Relaxed point defects in HfSi2 (Cmcm)

Each is one defect in a periodic cell, named by the atoms that it adds and removes. Nearby atoms may have rearranged, and its site needn't be the most stable one. Unless it was free, the lattice is the bulk crystal's, which may come from another functional.

One Hf vacancy (Hf17Si36), relaxed in r2SCAN:
53
Lattice="-5.4829 7.2948 -3.6426 5.4829 7.2948 -3.6426 -1.8276 -7.2948 -7.2852" pbc="T T T"
Si -3.651 3.649 -11.83
Si -0.005 3.651 -11.831
Hf -1.828 5.768 -11.828
Si -3.674 6.575 -10.055
Si -1.83 -0.815 -10.011
Si -5.51 -0.686 -10.009
Si 1.854 -0.687 -10.007
Hf -3.651 1.526 -10.008
Hf -0.005 1.525 -10.013
Si -5.52 3.569 -10.008
Si -1.83 3.647 -10.025
Si 1.864 3.566 -10.017
Si 0.017 6.58 -10.049
Hf -1.825 8.835 -9.983
Si -5.616 0.896 -8.268
Si 1.959 0.894 -8.265
Hf -3.645 -1.572 -8.199
Hf -0.012 -1.574 -8.193
Si -1.827 0.733 -8.191
Si 3.66 3.557 -8.239
Si -3.651 3.655 -8.197
Si -0.009 3.65 -8.203
Hf 1.834 5.729 -8.202
Hf -1.834 5.768 -8.21
Si 0.009 8.057 -8.18
Hf 0.001 13.06 -8.191
Si -1.828 -3.737 -8.144
Si -1.828 -0.811 -6.369
Hf -3.663 1.527 -6.384
Hf 0.004 1.528 -6.382
Si -1.831 3.644 -6.386
Si 1.833 3.648 -6.363
Si -5.487 3.654 -6.351
Si 0.004 6.494 -6.376
Hf -1.833 8.818 -6.362
Hf 1.837 8.815 -6.357
Si 0.004 10.939 -6.358
Si -3.65 6.578 -6.334
Si 3.645 6.572 -6.339
Si -1.835 0.756 -4.564
Si 1.824 0.751 -4.551
Si 0.002 3.657 -4.562
Hf 0 -1.555 -4.542
Si -3.657 3.649 -4.542
Si 3.652 3.659 -4.533
Hf -1.829 5.751 -4.545
Hf 1.825 5.756 -4.533
Si -0.002 8.035 -4.549
Si -3.786 8.184 -4.473
Si 3.787 8.183 -4.47
Hf -0.005 1.534 -2.755
Si -1.826 3.638 -2.738
Si 1.821 3.636 -2.733

One Si vacancy (Hf18Si35), relaxed in r2SCAN:
53
Lattice="-5.4829 7.2948 -3.6426 5.4829 7.2948 -3.6426 -1.8276 -7.2948 -7.2852" pbc="T T T"
Si -3.659 3.65 -11.831
Si 0.005 3.647 -11.836
Hf -1.827 5.758 -11.832
Si -5.487 -0.779 -10.02
Si 1.83 -0.782 -10.013
Si -1.828 -0.716 -10.012
Hf -3.631 1.528 -9.995
Hf -0.024 1.533 -9.991
Si -1.827 3.638 -10.009
Si 1.85 3.683 -10.02
Si -3.696 6.54 -10.019
Si 0.04 6.541 -10.02
Hf -1.827 8.827 -10.016
Si -1.83 -3.625 -8.198
Hf -3.673 -1.533 -8.227
Hf 0.014 -1.536 -8.23
Si -5.487 0.781 -8.206
Si 1.833 0.78 -8.203
Si -3.647 3.652 -8.193
Si -0.009 3.652 -8.19
Si 3.657 3.677 -8.198
Hf -1.829 5.768 -8.206
Hf 1.814 5.762 -8.167
Si -0.003 8.068 -8.189
Hf -0.006 13.051 -8.201
Si -1.83 0.489 -7.999
Hf -1.828 -5.748 -6.378
Si -0.022 -3.611 -6.376
Hf -3.677 1.548 -6.373
Hf 0.021 1.547 -6.375
Si -5.481 3.643 -6.379
Si -1.827 3.643 -6.38
Si 1.825 3.642 -6.38
Si -3.654 6.512 -6.369
Si 0 6.51 -6.377
Si 3.655 6.573 -6.379
Hf -1.827 8.833 -6.37
Hf 1.853 8.822 -6.397
Si 0.006 10.935 -6.371
Si -1.826 0.492 -4.745
Si -3.645 3.644 -4.555
Si -0.012 3.641 -4.552
Si 3.655 3.648 -4.556
Hf 1.827 5.752 -4.551
Si -3.657 8.081 -4.552
Si 0.012 8.078 -4.574
Hf 0.018 -1.533 -4.527
Si 1.83 0.773 -4.544
Hf -1.821 5.762 -4.545
Si 3.645 8.079 -4.529
Hf -0.026 1.519 -2.752
Si -1.827 3.641 -2.74
Si 1.82 3.638 -2.73
